Relaxed point defects in TlGaI4 (P21/c)

Each is one defect in a periodic cell, named by the atoms that it adds and removes. Nearby atoms may have rearranged, and its site needn't be the most stable one. Unless it was free, the lattice is the bulk crystal's, which may come from another functional.

I in place of one Ga atom (Ga7I33Tl8, charge +1, atomic moments summing to 0.7 μB), loosely relaxed in r2SCAN+rVV10:
48
Lattice="7.9425 -7.7787 -0.0751 7.9425 7.7787 -0.0751 -1.6692 0 15.8493" pbc="T T T"
I 7.316 -2.207 0.487
I 7.159 5.583 0.522
I 4.673 0.954 1.027
I 12.752 1.18 1.295
Ga 5.571 -1.23 2.082
Ga 13.525 -1.107 2.163
Tl 9.525 0.065 2.219
Tl 1.589 -0.049 2.437
I 11.61 -2.763 2.549
I 3.696 -2.894 2.608
I 8.152 -4.64 3.414
I 8.078 3.159 3.446
I 6.735 -0.687 4.309
I 6.797 7.09 4.472
I 11.314 1.223 5.233
I 3.481 1.331 5.308
Ga 9.454 -4.833 5.604
Tl 5.436 -3.763 5.621
Ga 9.382 2.855 5.638
Tl 5.463 4.083 5.717
I 10.096 -2.497 6.438
I 2.16 -2.626 6.606
I 7.892 -5.888 7.339
I 7.821 1.782 7.369
I 6.557 -1.819 8.342
I 6.611 6.518 8.806
I 4.389 3.005 9.044
I 12.085 2.632 9.19
Tl 8.927 -3.881 9.917
Tl 8.924 3.815 9.983
Ga 4.947 -2.84 10.055
Ga 4.881 5.189 10.258
I 3.075 -1.128 10.389
I 10.803 -1.05 10.469
I -0.412 0.488 11.336
I 7.304 0.819 11.341
I 6.163 -3.21 12.285
I 6.199 4.75 12.409
I 3.283 2.816 12.794
I 10.442 2.709 13.262
Tl 4.54 -0.359 13.639
Ga 8.412 1.059 13.625
Tl 12.367 -0.258 13.709
I 0.702 1.828 13.674
I 1.651 -2.08 14.417
I 9.157 -1.248 14.472
I 6.848 2.08 15.352
I 6.424 -6.034 15.58

I in place of one Ga atom (Ga7I33Tl8, charge -1, atomic moments summing to 0.7 μB), relaxed in r2SCAN+rVV10:
48
Lattice="7.9425 -7.7787 -0.0751 7.9425 7.7787 -0.0751 -1.6692 0 15.8493" pbc="T T T"
I 7.266 -2.016 0.477
I 7.197 5.653 0.474
I 4.863 1.219 1.216
I 12.722 1.192 1.205
Ga 5.583 -1.06 2.149
Ga 13.495 -1.087 2.069
Tl 9.54 0.076 2.178
Tl 1.491 0.273 2.257
I 11.589 -2.766 2.433
I 3.624 -2.656 2.559
I 8.12 3.141 3.395
I 8.038 -4.584 3.507
I 6.756 -0.682 4.408
I 6.759 7.057 4.399
I 3.306 1.229 5.31
I 11.313 1.219 5.254
Ga 9.367 2.851 5.621
Ga 9.355 -4.863 5.704
Tl 5.396 4.005 5.73
Tl 5.416 -3.745 5.839
I 10.164 -2.542 6.427
I 2.135 -2.605 6.522
I 7.793 1.808 7.358
I 7.853 -5.853 7.511
I 6.522 6.03 8.317
I 6.526 -1.72 8.379
I 4.191 -5.028 9.147
I 4.129 2.756 9.214
Tl 8.888 3.855 9.988
Ga 4.865 -2.707 10.059
Ga 4.958 5.006 10.102
I 2.909 -1.054 10.324
I 11.026 -1.075 10.405
Tl 8.947 -3.977 10.735
I 7.48 -6.958 11.321
I 7.201 0.765 11.327
I 6.387 4.717 12.217
I 5.896 -3.076 12.361
I 10.639 2.305 12.864
I 2.866 3.065 13.302
Tl 12.857 -0.151 13.421
Ga 8.546 0.923 13.506
Tl 4.393 0.258 13.583
I 1.914 -2.308 14.182
I 9.274 -1.363 14.299
I 0.444 0.084 14.502
I 7.136 2.129 15.292
I 6.813 -5.379 15.403

I in place of one Tl atom (Ga8I33Tl7, charge +2), loosely relaxed in r2SCAN+rVV10:
48
Lattice="7.9425 -7.7787 -0.0751 7.9425 7.7787 -0.0751 -1.6692 0 15.8493" pbc="T T T"
I 6.928 -2.422 0.337
I 7.311 5.718 0.478
I 5.141 1.296 1.06
I 12.854 1.253 1.359
Ga 13.572 -1.109 2.047
Ga 5.593 -1.012 1.964
Tl 9.543 -0.079 1.951
I 3.201 -2.207 2.283
I 11.69 -2.824 2.383
I 1.767 0.242 2.796
I 8.444 -4.923 3.354
I 7.829 3.027 3.482
I 6.739 -1.119 4.252
I 14.522 -0.81 4.469
I 11.076 1.125 5.2
I 3.972 1.603 5.354
Ga 9.25 2.853 5.624
Ga 9.678 -4.906 5.703
Tl 5.558 4.27 5.708
Tl 5.377 -4.097 6
I 2.197 -2.623 6.389
I 10.205 -2.539 6.406
I 8.187 -6.178 7.307
I 7.626 1.963 7.409
I 6.527 -1.808 8.316
I 6.375 5.949 8.358
I 12.088 2.673 9.086
I 4.066 2.647 9.314
Ga 4.886 -2.794 10.046
Tl 8.752 -3.996 10.134
Tl 8.842 3.776 10.214
Ga 4.764 4.949 10.164
I 2.943 -1.147 10.299
I 10.807 -1.157 10.41
I 7.224 -7.01 11.216
I 7.406 0.762 11.335
I 6.073 -3.094 12.295
I 6.073 4.625 12.334
I 10.602 2.685 13.177
I 2.48 2.754 13.171
Tl 12.541 -0.18 13.515
Tl 4.649 -0.011 13.539
Ga 0.596 1.04 13.5
Ga 8.626 1.083 13.574
I 1.412 -1.286 14.178
I 9.257 -1.24 14.456
I 6.933 -5.832 15.209
I 7.08 2.176 15.303

I in place of one Tl atom (Ga8I33Tl7, charge -2), loosely relaxed in r2SCAN+rVV10:
48
Lattice="7.9425 -7.7787 -0.0751 7.9425 7.7787 -0.0751 -1.6692 0 15.8493" pbc="T T T"
I 6.042 4.683 0.245
I 7.454 -2.113 0.507
I 12.897 0.954 1.211
I 4.941 1.075 1.252
I 0.715 -0.66 1.615
Ga 14.037 -1.272 2.085
Ga 5.7 -1.172 2.156
Tl 9.7 0.056 2.246
I 3.912 -2.946 2.491
I 11.503 -2.624 2.855
I 8.007 3.184 3.393
I 7.943 -4.77 3.472
I 6.869 -0.73 4.417
I 14.474 -0.818 4.629
I 11.266 1.309 5.185
I 3.315 1.194 5.292
Ga 9.303 -4.994 5.603
Tl 5.427 -3.73 5.622
Ga 9.336 2.972 5.568
Tl 5.286 4.016 5.702
I 2.174 -2.503 6.408
I 9.976 -2.692 6.591
I 7.77 -5.976 7.433
I 7.874 1.916 7.407
I 6.419 -1.642 8.314
I 6.609 5.955 8.431
I 12.019 2.806 9.066
I 4.176 2.731 9.187
Tl 8.83 -3.849 9.931
Ga 4.791 -2.664 10.011
Ga 4.914 5.017 10.102
Tl 8.851 3.841 10.201
I 10.951 -1.075 10.291
I 2.856 -1.017 10.309
I 7.276 -6.857 11.329
I 7.377 0.858 11.322
I 5.998 -2.998 12.24
I 6.108 4.733 12.349
I 2.791 2.644 12.937
I 10.77 2.535 13.104
Ga 8.744 1.013 13.511
Ga 0.763 1.175 13.52
Tl 4.745 -0.023 13.846
I 9.337 -1.344 14.208
I 1.446 -1.2 14.228
Tl 13.153 -0.212 14.426
I 7.438 -5.281 15.2
I 7.247 2.142 15.268

I in place of one Tl atom (Ga8I33Tl7, charge +1, atomic moments summing to 0.7 μB), loosely relaxed in r2SCAN+rVV10:
48
Lattice="7.9425 -7.7787 -0.0751 7.9425 7.7787 -0.0751 -1.6692 0 15.8493" pbc="T T T"
I 6.97 -2.417 0.343
I 7.266 5.704 0.501
I 5.151 1.273 1.104
I 12.816 1.267 1.29
Ga 5.611 -1.037 1.973
Tl 9.516 -0.014 1.97
Ga 13.558 -1.069 2.087
I 3.268 -2.31 2.299
I 11.653 -2.778 2.383
I 1.791 0.135 2.749
I 8.466 -5.044 3.364
I 7.905 3.047 3.424
I 6.792 -1.145 4.243
I 14.516 -0.742 4.459
I 11.104 1.137 5.171
I 3.874 1.344 5.501
Ga 9.262 2.856 5.587
Ga 9.679 -5.021 5.736
Tl 5.515 4.194 5.737
Tl 5.403 -4.096 5.947
I 2.228 -2.617 6.351
I 10.131 -2.622 6.383
I 8.101 -6.157 7.371
I 7.721 1.913 7.407
I 6.496 -1.806 8.275
I 6.453 5.995 8.399
I 12.068 2.711 9.07
I 4.082 2.701 9.311
Ga 4.864 -2.753 10.03
Tl 8.78 -3.959 10.121
Ga 4.817 5.001 10.146
Tl 8.818 3.834 10.164
I 2.942 -1.086 10.296
I 10.836 -1.118 10.382
I 7.215 -6.969 11.264
I 7.355 0.796 11.307
I 6.055 -3.064 12.274
I 6.071 4.655 12.349
I 10.588 2.674 13.131
I 2.488 2.764 13.195
Ga 0.586 1.063 13.539
Ga 8.605 1.083 13.533
Tl 12.544 -0.171 13.574
Tl 4.643 -0.016 13.554
I 1.412 -1.251 14.22
I 9.216 -1.239 14.427
I 6.936 -5.787 15.241
I 7.095 2.204 15.279

I in place of one Tl atom (Ga8I33Tl7, charge -1, atomic moments summing to 0.7 μB), relaxed in r2SCAN+rVV10:
48
Lattice="7.9425 -7.7787 -0.0751 7.9425 7.7787 -0.0751 -1.6692 0 15.8493" pbc="T T T"
I 7.321 -2.285 0.526
I 6.196 4.876 0.462
I 0.666 -0.452 0.863
I 12.695 1.026 1.235
I 5.125 1.109 1.271
Tl 9.382 0.238 2.122
Ga 13.161 -1.322 2.19
Ga 5.671 -1.201 2.191
I 3.751 -2.817 2.563
I 11.057 -2.672 2.76
I 7.932 -4.892 3.509
I 8.039 3.169 3.453
I 6.894 -0.821 4.438
I 6.598 6.828 4.374
I 11.271 1.212 5.208
I 3.364 1.158 5.319
Ga 9.324 -5.059 5.644
Ga 9.366 2.884 5.623
Tl 5.407 -3.784 5.656
Tl 5.334 3.921 5.858
I 2.146 -2.585 6.508
I 10.014 -2.751 6.599
I 7.794 -6.059 7.448
I 7.86 1.841 7.426
I 6.543 -1.76 8.352
I 6.536 6.043 8.399
I 12.084 2.751 9.113
I 4.258 2.741 9.211
Tl 8.871 -3.94 9.974
Ga 4.859 -2.708 10.037
Tl 8.91 3.925 10.046
Ga 4.943 5.041 10.136
I 2.965 -0.995 10.21
I 10.93 -1.122 10.412
I 7.421 0.931 11.318
I 7.341 -6.836 11.528
I 6.034 -3 12.294
I 6.237 4.797 12.346
I 2.964 2.696 12.979
I 10.769 2.628 13.1
Ga 8.717 1.156 13.526
Ga 1.021 1.127 13.587
Tl 4.983 0.015 13.892
Tl 12.703 -0.239 13.991
I 1.843 -1.24 14.124
I 9.172 -1.239 14.297
I 7.298 2.4 15.283
I 7.82 -5.312 15.388

I in place of one Tl atom (Ga8I33Tl7, charge -3, atomic moments summing to 0.7 μB), loosely relaxed in r2SCAN+rVV10:
48
Lattice="7.9425 -7.7787 -0.0751 7.9425 7.7787 -0.0751 -1.6692 0 15.8493" pbc="T T T"
I 6.067 4.58 0.058
I 7.455 -2.139 0.508
I 12.897 1.03 1.176
I 4.958 1.076 1.241
I 0.782 -0.668 1.62
Ga 14.058 -1.355 2.16
Ga 5.71 -1.17 2.159
Tl 9.851 0.009 2.199
I 3.93 -2.945 2.512
I 11.335 -2.784 2.85
I 7.99 3.226 3.36
I 7.879 -4.81 3.514
I 6.88 -0.735 4.419
I 14.469 -0.681 4.821
I 11.243 1.321 5.172
I 3.294 1.225 5.316
Ga 9.304 2.974 5.537
Ga 9.292 -4.947 5.619
Tl 5.416 -3.749 5.62
Tl 5.275 4.16 5.56
I 2.164 -2.51 6.406
I 9.962 -2.645 6.614
I 7.852 1.924 7.393
I 7.805 -5.895 7.519
I 6.421 -1.652 8.311
I 6.614 5.948 8.434
I 12.022 2.803 9.057
I 4.168 2.75 9.167
Tl 8.862 -3.83 9.969
Ga 4.789 -2.67 10.004
Ga 4.94 5.016 10.115
Tl 8.827 3.838 10.199
I 10.988 -1.058 10.33
I 2.85 -1.024 10.287
I 7.232 -6.876 11.332
I 7.38 0.847 11.312
I 5.983 -2.991 12.242
I 6.133 4.692 12.35
I 2.766 2.604 12.854
I 10.753 2.541 13.057
Ga 8.748 1.009 13.514
Ga 0.741 1.16 13.507
Tl 4.762 0.02 13.895
I 9.33 -1.351 14.208
I 1.476 -1.21 14.195
Tl 13.146 -0.307 14.583
I 7.471 -5.26 15.191
I 7.255 2.154 15.251

Ga in place of one I atom (Ga9I31Tl8, charge +2), relaxed in r2SCAN+rVV10:
48
Lattice="7.9425 -7.7787 -0.0751 7.9425 7.7787 -0.0751 -1.6692 0 15.8493" pbc="T T T"
I 7.231 -2.187 0.335
I 7.429 5.578 0.643
I 12.937 1.137 1.181
I 4.782 1.189 1.168
Ga 5.551 -1.27 2.006
Tl 9.599 0.043 2.112
Ga 13.65 -1.133 2.179
I 3.58 -2.818 2.421
I 11.72 -2.76 2.545
Tl 1.551 0.101 2.651
I 8.226 -4.525 3.373
I 8.048 3.115 3.399
I 6.685 -0.661 4.21
I 6.814 7.135 4.517
I 11.284 1.177 5.132
Tl 5.385 -3.808 5.393
I 3.438 1.355 5.405
Ga 9.415 -4.798 5.636
Ga 9.341 2.79 5.578
Tl 5.501 4.139 5.878
I 2.159 -2.694 6.522
I 10.104 -2.462 6.471
I 7.805 -5.837 7.35
I 7.77 1.72 7.308
I 6.302 -1.772 8.129
I 6.57 6.313 8.527
I 11.968 2.597 8.943
I 4.225 2.899 9.277
Tl 8.932 -3.574 9.601
Ga 4.826 -2.862 9.885
Tl 8.681 3.829 9.907
Ga 4.987 5.169 10.183
I 2.937 -1.236 10.425
I 10.965 -0.962 10.468
I 7.401 0.692 11.197
Ga 13.042 1.321 11.423
I 6.193 -3.433 12.023
I 6.233 4.854 12.385
I 2.687 2.38 13.034
I 10.602 2.522 13.045
Tl 4.835 -0.339 13.294
Ga 8.581 0.906 13.468
Tl 12.475 -0.348 14.079
I 9.215 -1.425 14.326
I 1.582 -1.524 14.352
Ga 1.543 0.951 14.793
I 7.058 2.044 15.178
I 7.2 -5.874 15.31

Ga in place of one I atom (Ga9I31Tl8, charge -2), relaxed in r2SCAN+rVV10:
48
Lattice="7.9425 -7.7787 -0.0751 7.9425 7.7787 -0.0751 -1.6692 0 15.8493" pbc="T T T"
I 7.196 5.759 0.384
I 7.081 -1.892 0.496
I 12.831 1.268 1.239
I 4.726 1.372 1.718
Ga 13.545 -1.057 2.062
Tl 9.564 0.157 2.092
Ga 5.501 -0.998 2.325
Tl 1.475 0.213 2.288
I 11.556 -2.655 2.397
I 3.593 -2.678 2.579
I 8.078 -4.523 3.295
I 8.204 3.108 3.482
I 6.818 6.941 4.378
I 6.737 -0.742 4.553
I 11.498 1.186 5.143
Ga 10.084 -4.732 5.182
Ga 9.55 2.762 5.654
Tl 5.821 -4.023 5.843
Ga 2.736 0.529 5.798
Tl 5.36 3.824 5.903
I 2.349 -2.718 6.592
I 10.145 -2.401 6.617
I 8.19 -6.176 7.124
I 8.056 1.688 7.416
I 4.172 1.537 8.009
I 6.344 5.839 8.336
I 6.623 -1.91 8.513
I 12.106 2.616 9.209
Tl 9.454 -4.051 9.572
Ga 4.899 -2.887 10.14
Tl 8.562 3.965 10.074
Ga 4.435 4.59 10.12
I 2.93 -1.259 10.532
I 10.721 -0.823 10.531
I 7.457 -6.872 11.27
I 7.063 0.93 11.33
I 6.026 -3.139 12.425
I 6.178 4.864 12.394
Tl 12.529 -0.068 13.141
I 2.712 2.804 13.182
I 10.326 2.824 13.177
Tl 4.569 -0.115 13.492
Ga 8.399 1.177 13.52
Ga 0.699 1.242 13.586
I 9.127 -1.121 14.392
I 1.389 -1.05 14.533
I 7.137 -5.493 15.317
I 6.824 2.135 15.329

Ga in place of one I atom (Ga9I31Tl8, charge +3, atomic moments summing to 0.7 μB), relaxed in r2SCAN+rVV10:
48
Lattice="7.9425 -7.7787 -0.0751 7.9425 7.7787 -0.0751 -1.6692 0 15.8493" pbc="T T T"
I 7.269 -2.187 0.338
I 7.389 5.619 0.544
I 12.992 1.191 1.143
I 4.842 1.22 1.26
Ga 5.601 -1.269 2.018
Ga 13.643 -1.093 2.14
Tl 9.613 0.067 2.151
I 3.625 -2.813 2.434
I 11.711 -2.72 2.501
Tl 1.593 0.076 2.672
I 8.273 -4.554 3.386
I 8.106 3.149 3.372
I 6.751 -0.677 4.217
I 6.821 7.131 4.484
I 11.305 1.135 5.126
Tl 5.437 -3.85 5.303
I 3.44 1.301 5.456
Ga 9.351 2.735 5.566
Ga 9.432 -4.83 5.656
Tl 5.483 4.1 5.793
I 10.114 -2.482 6.466
I 2.187 -2.77 6.574
I 7.735 1.653 7.248
I 7.802 -5.837 7.372
I 6.27 -1.833 8.14
I 6.541 6.33 8.463
I 11.883 2.511 8.935
I 4.257 2.927 9.31
Tl 8.968 -3.592 9.547
Tl 8.552 3.827 9.773
Ga 4.811 -2.927 9.88
Ga 5.028 5.202 10.17
I 2.924 -1.358 10.512
I 10.967 -0.92 10.477
I 7.371 0.551 11.186
Ga 12.399 1.513 11.471
I 6.153 -3.794 11.981
I 6.251 4.945 12.387
I 10.386 2.684 13.014
I 2.793 2.444 13.124
Tl 4.775 -0.351 13.346
Ga 8.514 0.823 13.455
Tl 12.761 -0.127 14.078
I 9.483 -1.377 14.283
I 1.526 -1.417 14.445
Ga 1.62 1.058 14.893
I 7.008 1.972 15.155
I 7.293 -5.734 15.418

Ga in place of one I atom (Ga9I31Tl8, charge -1, atomic moments summing to 0.7 μB), loosely relaxed in r2SCAN+rVV10:
48
Lattice="7.9425 -7.7787 -0.0751 7.9425 7.7787 -0.0751 -1.6692 0 15.8493" pbc="T T T"
I 7.036 5.587 0.32
I 7.146 -1.944 0.398
I 12.879 1.243 1.251
I 4.712 1.307 1.671
Tl 1.473 -0.028 1.907
Ga 13.532 -1.097 2.066
Ga 5.544 -1.057 2.202
Tl 9.577 0.132 2.156
I 3.669 -2.777 2.466
I 11.561 -2.668 2.521
I 8.436 -4.83 3.352
I 8.119 3.078 3.397
I 6.9 6.924 4.333
I 6.87 -0.895 4.393
I 11.398 1.13 5.177
Ga 2.268 2.67 5.539
Tl 5.948 -4.144 5.584
Ga 9.475 2.79 5.568
Tl 5.316 3.935 5.893
I 2.34 -2.668 6.394
I 10.05 -2.538 6.555
Ga 3.07 0.47 7.05
I 8.215 -6.205 7.342
I 7.9 1.779 7.333
I 6.337 -1.744 8.269
I 6.484 5.983 8.307
I 4.166 2.385 8.963
I 12.003 2.685 9.115
Tl 8.987 -3.755 9.646
Ga 4.783 -2.801 10.013
Tl 8.658 3.836 10.055
Ga 4.702 5.015 10.074
I 2.804 -1.183 10.427
I 10.789 -0.824 10.428
I 7.321 -6.877 11.247
I 7.215 0.857 11.309
I 6.032 -3.045 12.236
I 6.14 4.773 12.354
I 2.592 2.836 13.138
I 10.398 2.789 13.177
Tl 12.526 -0.066 13.33
Tl 4.56 -0.03 13.443
Ga 8.487 1.11 13.531
Ga 0.605 1.252 13.53
I 9.234 -1.196 14.347
I 1.335 -1.039 14.464
I 6.971 -5.511 15.209
I 6.87 2.084 15.281

Ga in place of one I atom (Ga9I31Tl8, charge -3, atomic moments summing to 0.7 μB), loosely relaxed in r2SCAN+rVV10:
48
Lattice="7.9425 -7.7787 -0.0751 7.9425 7.7787 -0.0751 -1.6692 0 15.8493" pbc="T T T"
I 7.181 5.777 0.338
I 7.077 -1.866 0.512
I 12.818 1.26 1.217
I 4.697 1.359 1.757
Ga 13.549 -1.061 2.043
I 11.562 -2.66 2.381
Ga 5.498 -1.007 2.352
Tl 1.469 0.246 2.443
Tl 9.582 0.244 2.358
I 3.581 -2.685 2.612
I 8.05 -4.529 3.273
I 8.146 3.123 3.415
I 6.857 6.876 4.352
I 6.725 -0.761 4.592
Ga 10.206 -4.685 5.152
I 11.545 1.049 5.151
Tl 5.731 -4.084 5.748
Ga 2.51 0.401 5.691
Ga 9.625 2.904 5.708
Tl 5.469 3.719 5.898
I 10.181 -2.351 6.716
I 2.452 -2.317 6.731
I 8.118 -6.165 7.039
I 7.969 1.717 7.48
I 4.08 1.441 7.855
I 6.35 5.853 8.31
I 6.629 -1.955 8.512
I 12.019 2.65 9.193
Tl 9.481 -4.117 9.427
Tl 8.565 3.987 10.006
Ga 4.427 4.56 10.045
Ga 4.885 -2.873 10.137
I 10.765 -0.856 10.507
I 2.961 -1.2 10.592
I 7.439 -6.878 11.278
I 7.106 0.915 11.344
I 6.007 -3.17 12.428
I 6.134 4.828 12.361
Tl 12.522 -0.098 13.134
I 2.726 2.791 13.16
I 10.34 2.812 13.186
Tl 4.606 -0.108 13.508
Ga 0.705 1.246 13.59
Ga 8.411 1.166 13.555
I 9.167 -1.144 14.359
I 1.405 -1.047 14.532
I 7.181 -5.472 15.329
I 6.868 2.111 15.385

Ga in place of one Tl atom (Ga9I32Tl7, charge +2), relaxed in r2SCAN+rVV10:
48
Lattice="7.9425 -7.7787 -0.0751 7.9425 7.7787 -0.0751 -1.6692 0 15.8493" pbc="T T T"
I 8.821 -6.427 -0.066
I 7.058 5.406 0.197
I 6.912 -1.824 0.372
I 12.957 1.39 1.066
I 4.551 1.637 1.654
Ga 13.886 -0.859 1.792
Tl 9.703 0.112 1.992
Ga 5.444 -0.81 2.155
I 3.036 -1.847 2.346
Ga 2.015 0.775 2.519
I 12.178 -2.229 3.086
I 8.872 -4.515 3.17
I 7.993 3.029 3.387
I 7.791 7.384 3.736
I 6.697 -0.937 4.353
I 11.303 1.129 5.098
I 3.27 0.979 5.404
Ga 9.317 2.684 5.563
Ga 9.468 -4.916 5.734
Tl 5.205 -3.861 5.982
Tl 5.523 3.689 6.003
I 9.95 5.017 6.424
I 10.168 -2.64 6.543
I 7.696 -5.998 7.194
I 7.884 1.559 7.369
I 6.361 6.032 8.339
I 6.565 -1.912 8.427
I 12.078 2.602 9.124
I 4.075 2.563 9.186
Tl 8.78 3.779 10.003
Ga 4.78 4.898 10.024
Ga 4.834 -2.86 10.079
Tl 8.715 -4.15 10.203
I 2.917 -1.161 10.199
I 10.738 -1.3 10.358
I 7.436 0.692 11.225
I 7.118 -7.013 11.608
I 6.008 4.513 12.234
I 5.947 -3.1 12.386
Tl 4.651 0.076 13.138
I 10.53 2.579 13.064
Tl 12.302 -0.383 13.392
I 2.375 2.72 13.444
Ga 8.543 1.025 13.515
Ga 0.736 0.78 13.708
I 1.657 -1.512 14.152
I 9.122 -1.291 14.505
I 6.964 2.117 15.222

Ga in place of one Tl atom (Ga9I32Tl7, charge +1, atomic moments summing to 0.7 μB), relaxed in r2SCAN+rVV10:
48
Lattice="7.9425 -7.7787 -0.0751 7.9425 7.7787 -0.0751 -1.6692 0 15.8493" pbc="T T T"
I 7.037 5.43 0.225
I 6.955 -1.987 0.388
I 12.933 1.321 1.158
I 4.709 1.502 1.435
Ga 13.836 -0.949 1.917
Tl 9.644 0.06 2.03
Ga 5.453 -0.887 2.13
I 3.181 -2.096 2.461
Ga 1.989 0.711 2.517
I 11.98 -2.394 2.94
I 8.532 -4.499 3.243
I 8.043 3.033 3.396
I 7.634 7.202 3.892
I 6.761 -0.845 4.328
I 11.336 1.139 5.126
I 3.293 1.078 5.375
Ga 9.362 2.722 5.571
Ga 9.388 -4.91 5.662
Tl 5.284 -3.784 5.804
Tl 5.49 3.772 5.905
I 10.02 5.04 6.46
I 10.135 -2.665 6.574
I 7.667 -5.986 7.212
I 7.893 1.625 7.366
I 6.378 6.023 8.33
I 6.493 -1.873 8.383
I 12.065 2.613 9.132
I 4.128 2.589 9.224
Tl 8.794 3.787 10.021
Tl 8.756 -4.112 10.099
Ga 4.83 -2.856 10.082
Ga 4.827 4.918 10.065
I 2.914 -1.16 10.298
I 10.79 -1.279 10.408
I 7.42 0.704 11.257
I 7.203 -7.025 11.442
I 6.077 4.566 12.274
I 6.01 -3.121 12.352
I 10.518 2.624 13.109
Tl 4.646 0.016 13.3
I 2.412 2.726 13.319
Tl 12.437 -0.258 13.476
Ga 8.558 1.022 13.534
Ga 0.663 0.88 13.665
I 1.582 -1.398 14.254
I 9.187 -1.284 14.478
I 6.966 2.083 15.249
I 7.054 -6.195 15.588

Tl in place of one I atom (Ga8I31Tl9, charge +2), loosely relaxed in r2SCAN+rVV10:
48
Lattice="7.9425 -7.7787 -0.0751 7.9425 7.7787 -0.0751 -1.6692 0 15.8493" pbc="T T T"
I 7.174 -2.232 0.352
I 7.345 5.614 0.615
I 4.755 1.212 1.169
I 12.916 1.188 1.202
Ga 5.518 -1.263 2.021
Tl 9.557 0.079 2.05
Ga 13.612 -1.096 2.184
I 3.54 -2.792 2.458
I 11.679 -2.722 2.545
Tl 1.524 0.11 2.628
I 8.205 -4.534 3.424
I 8.007 3.14 3.379
I 6.677 -0.663 4.207
I 14.743 -0.642 4.449
I 11.253 1.184 5.097
I 3.42 1.341 5.418
Tl 5.347 -3.807 5.466
Ga 9.316 2.799 5.556
Ga 9.428 -4.779 5.667
Tl 5.497 4.106 5.83
I 2.113 -2.682 6.512
I 10.131 -2.441 6.48
I 7.76 1.714 7.288
I 7.819 -5.811 7.396
I 6.299 -1.736 8.145
I 6.558 6.297 8.514
I 12.02 2.573 8.935
I 4.24 2.875 9.311
Tl 8.955 -3.471 9.623
Ga 4.854 -2.908 9.888
Tl 8.772 3.712 9.931
Ga 4.995 5.133 10.197
I 2.945 -1.301 10.46
I 11.045 -0.949 10.575
Tl 6.09 -6.885 11.179
I 7.352 0.676 11.205
I 6.231 -3.429 12.028
I 6.34 4.965 12.364
I 2.595 2.326 12.96
I 10.495 2.596 13.066
Tl 4.806 -0.388 13.308
Ga 8.514 0.992 13.483
Tl 12.326 -0.241 14.057
I 1.544 -1.544 14.407
I 9.147 -1.334 14.403
Ga 1.52 0.93 14.796
I 6.886 2.046 15.152
I 7.181 -5.862 15.285
